Relaxed crystal structures

SrTaO3 (Pnma), relaxed in r2SCAN:
{"group": "Pnma", "cell": {"a": 5.68, "b": 8.082, "c": 5.686}, "sites": [["Sr", "4c", 0.005, 0.25, 1.0003], ["Ta", "4b", 0, 0, 0.5], ["O", "4c", 0.4988, 0.25, 0.0136], ["O", "8d", 0.2744, 0.0068, 0.7257]]}

Ba7Ta8O24 (Pm-3m), relaxed in r2SCAN:
{"group": "Pm-3m", "cell": {"a": 8.138}, "sites": [["Ba", "1b", 0.5, 0.5, 0.5], ["Ba", "3c", 0, 0.5, 0.5], ["Ba", "3d", 0.5, 0, 0], ["Ta", "8g", 0.247, 0.247, 0.247], ["O", "12i", 0, 0.2532, 0.2532], ["O", "12j", 0.5, 0.2498, 0.2498]]}

LaTa2O6 (R32), relaxed in r2SCAN:
{"group": "R32", "cell": {"a": 5.595, "c": 13.666}, "sites": [["La", "3a", 0, 0, 0], ["Ta", "6c", 0, 0, 0.2497], ["O", "9d", 0.4527, 0, 0], ["O", "9e", 0.5359, 0, 0.5]]}

Ba13Ta16O48 (Fm-3m), relaxed in r2SCAN:
{"group": "Fm-3m", "cell": {"a": 16.229}, "sites": [["Ba", "4a", 0, 0, 0], ["Ba", "24e", 0.2528, 0, 0], ["Ba", "24d", 0, 0.25, 0.25], ["Ta", "32f", 0.1271, 0.1271, 0.1271], ["Ta", "32f", 0.3755, 0.3755, 0.3755], ["O", "48h", 0, 0.1251, 0.1251], ["O", "48i", 0.5, 0.1269, 0.1269], ["O", "96k", 0.1233, 0.1233, 0.2499]]}

Ba13Ta16O48 (P4/mmm), relaxed in r2SCAN:
{"group": "P4/mmm", "cell": {"a": 8.114, "c": 16.225}, "sites": [["Ba", "1a", 0, 0, 0], ["Ba", "1c", 0.5, 0.5, 0], ["Ba", "2f", 0, 0.5, 0], ["Ba", "2g", 0, 0, 0.2548], ["Ba", "4i", 0, 0.5, 0.2517], ["Ba", "1d", 0.5, 0.5, 0.5], ["Ba", "2e", 0, 0.5, 0.5], ["Ta", "8r", 0.2527, 0.2527, 0.1273], ["Ta", "8r", 0.2503, 0.2503, 0.3758], ["O", "4j", 0.2501, 0.2501, 0], ["O", "8r", 0.2465, 0.2465, 0.2503], ["O", "4k", 0.2539, 0.2539, 0.5], ["O", "8s", 0.2502, 0, 0.1252], ["O", "8t", 0.2469, 0.5, 0.1236], ["O", "8s", 0.2541, 0, 0.3732], ["O", "8t", 0.2462, 0.5, 0.3771]]}

Ba13Ta16O48 (P-6m2), relaxed in r2SCAN:
{"group": "P-6m2", "cell": {"a": 11.833, "c": 9.614}, "sites": [["Ba", "3j", 0.1529, 0.8471, 0], ["Ba", "1d", "1/3", "2/3", 0.5], ["Ba", "3k", 0.8374, 0.1626, 0.5], ["Ba", "6n", 0.5024, 0.4976, 0.2224], ["Ta", "2h", "1/3", "2/3", 0.1296], ["Ta", "6n", 0.8331, 0.1669, 0.1312], ["Ta", "2i", "2/3", "1/3", 0.3526], ["Ta", "6n", 0.1657, 0.8343, 0.3544], ["O", "3j", 0.4132, 0.5868, 0], ["O", "3j", 0.9099, 0.0901, 0], ["O", "6l", 0.404, 0.0786, 0], ["O", "3k", 0.594, 0.406, 0.5], ["O", "3k", 0.0961, 0.9039, 0.5], ["O", "6m", 0.5907, 0.9041, 0.5], ["O", "6n", 0.2495, 0.7505, 0.248], ["O", "6n", 0.7505, 0.2495, 0.253], ["O", "12o", 0.2561, -0.0019, 0.2497]]}
